Relaxed structures: R-3m B6O(01-12) on 4H SiC(11-20)

2 cells of B6O(01-12) on 1 of SiC(11-20), with [2-1-10] along [1-100]; the film is strained by −0.9% and −1.9% in the plane and +0.8% along its normal. The learned potential PET-MAD placed the film on the substrate, for up to three pairs of terminations. DFT then relaxed up to 6 Å on each side of the interface, with the rest of the substrate held and the rest of the film rigid, and the same atoms of each slab alone.

The strained slab of R-3m B6O(01-12) alone (120 B and 20 O atoms), relaxed in r2SCAN+rVV10:
140
Lattice="5.3243 0 0 0 10.0628 0 0 0 30.72" pbc="T T F"
B 0.001 2.716 6.518
B 0.001 7.748 6.518
B 0.8 4.068 6.766
B 4.526 4.067 6.766
B 0.8 9.099 6.766
B 4.526 9.099 6.766
O 2.663 1.962 7.039
O 2.663 6.993 7.039
B 1.477 2.578 7.425
B 3.849 2.578 7.426
B 1.477 7.61 7.425
B 3.849 7.609 7.426
B 0.001 0.067 7.89
B 0.001 1.687 7.919
B 0.001 5.098 7.89
B 0.001 6.718 7.919
B 1.429 4.141 8.361
B 3.897 4.141 8.362
B 1.429 9.173 8.361
B 3.897 9.172 8.362
O 2.663 4.77 8.831
O 2.663 9.801 8.831
B 0.879 2.621 9.133
B 4.448 2.621 9.133
B 0.879 7.653 9.133
B 4.448 7.652 9.133
B 0.001 4.117 9.385
B 0.001 9.148 9.385
B 2.663 0.424 10.14
B 2.663 5.455 10.14
B 1.776 1.923 10.38
B 3.552 1.922 10.381
B 1.776 6.954 10.38
B 3.552 6.953 10.381
O 0 4.801 10.704
O 0 9.832 10.704
B 1.258 0.4 11.168
B 4.066 0.396 11.17
B 1.258 5.431 11.168
B 4.066 5.428 11.17
B 2.665 2.832 11.611
B 2.658 4.483 11.638
B 2.665 7.863 11.611
B 2.658 9.515 11.638
B 1.26 1.887 12.079
B 4.067 1.881 12.085
B 1.26 6.918 12.079
B 4.067 6.913 12.085
O 0.003 2.517 12.542
O 0.003 7.548 12.542
B 1.77 0.359 12.872
B 3.546 0.357 12.871
B 1.77 5.391 12.872
B 3.546 5.388 12.871
B 2.66 1.853 13.12
B 2.66 6.884 13.12
B 0.003 3.19 13.865
B 0.003 8.221 13.865
B 0.891 4.682 14.115
B 4.438 4.683 14.112
B 0.891 9.713 14.115
B 4.438 9.714 14.112
O 2.662 2.524 14.443
O 2.662 7.556 14.443
B 1.404 3.155 14.905
B 3.921 3.159 14.903
B 1.404 8.187 14.905
B 3.921 8.19 14.903
B 0.003 0.559 15.345
B 0.003 5.591 15.345
B 5.32 2.211 15.373
B 5.32 7.242 15.373
B 1.405 4.64 15.819
B 3.922 4.646 15.814
B 1.405 9.672 15.819
B 3.922 9.677 15.814
O 2.665 0.244 16.277
O 2.665 5.276 16.277
B 0.883 3.116 16.606
B 4.432 3.118 16.607
B 0.883 8.147 16.606
B 4.432 8.149 16.607
B 5.322 4.612 16.855
B 5.322 9.643 16.855
B 2.665 0.917 17.6
B 2.665 5.949 17.6
B 1.776 2.41 17.847
B 3.554 2.409 17.85
B 1.776 7.442 17.847
B 3.554 7.441 17.85
O 5.324 0.252 18.178
O 5.324 5.283 18.178
B 1.258 0.886 18.638
B 4.066 0.883 18.64
B 1.258 5.918 18.638
B 4.066 5.914 18.64
B 2.665 3.318 19.08
B 2.658 4.97 19.108
B 2.665 8.35 19.08
B 2.658 10.001 19.108
B 1.26 2.373 19.549
B 1.26 7.404 19.549
B 4.067 2.368 19.554
B 4.067 7.399 19.554
O 0.001 3.009 20.004
O 0.001 8.04 20.004
B 1.768 0.845 20.341
B 3.554 0.842 20.342
B 1.768 5.876 20.341
B 3.554 5.874 20.342
B 2.662 2.341 20.573
B 2.662 7.372 20.573
B 5.323 3.682 21.331
B 5.323 8.713 21.331
B 0.875 0.142 21.575
B 4.448 0.14 21.576
B 0.875 5.173 21.575
B 4.448 5.171 21.576
O 2.662 3.031 21.876
O 2.662 8.063 21.876
B 1.426 3.656 22.345
B 3.898 3.657 22.345
B 1.426 8.688 22.345
B 3.898 8.689 22.345
B 0 1.071 22.808
B 0.001 2.692 22.838
B 0 6.103 22.808
B 0.001 7.723 22.838
B 1.476 0.191 23.287
B 3.847 0.192 23.282
B 1.476 5.222 23.287
B 3.847 5.223 23.282
O 2.662 0.832 23.64
O 2.662 5.863 23.64
B 0.809 3.721 23.949
B 4.515 3.721 23.95
B 0.809 8.753 23.949
B 4.515 8.752 23.95
B 0 0.061 24.214
B 0 5.092 24.214
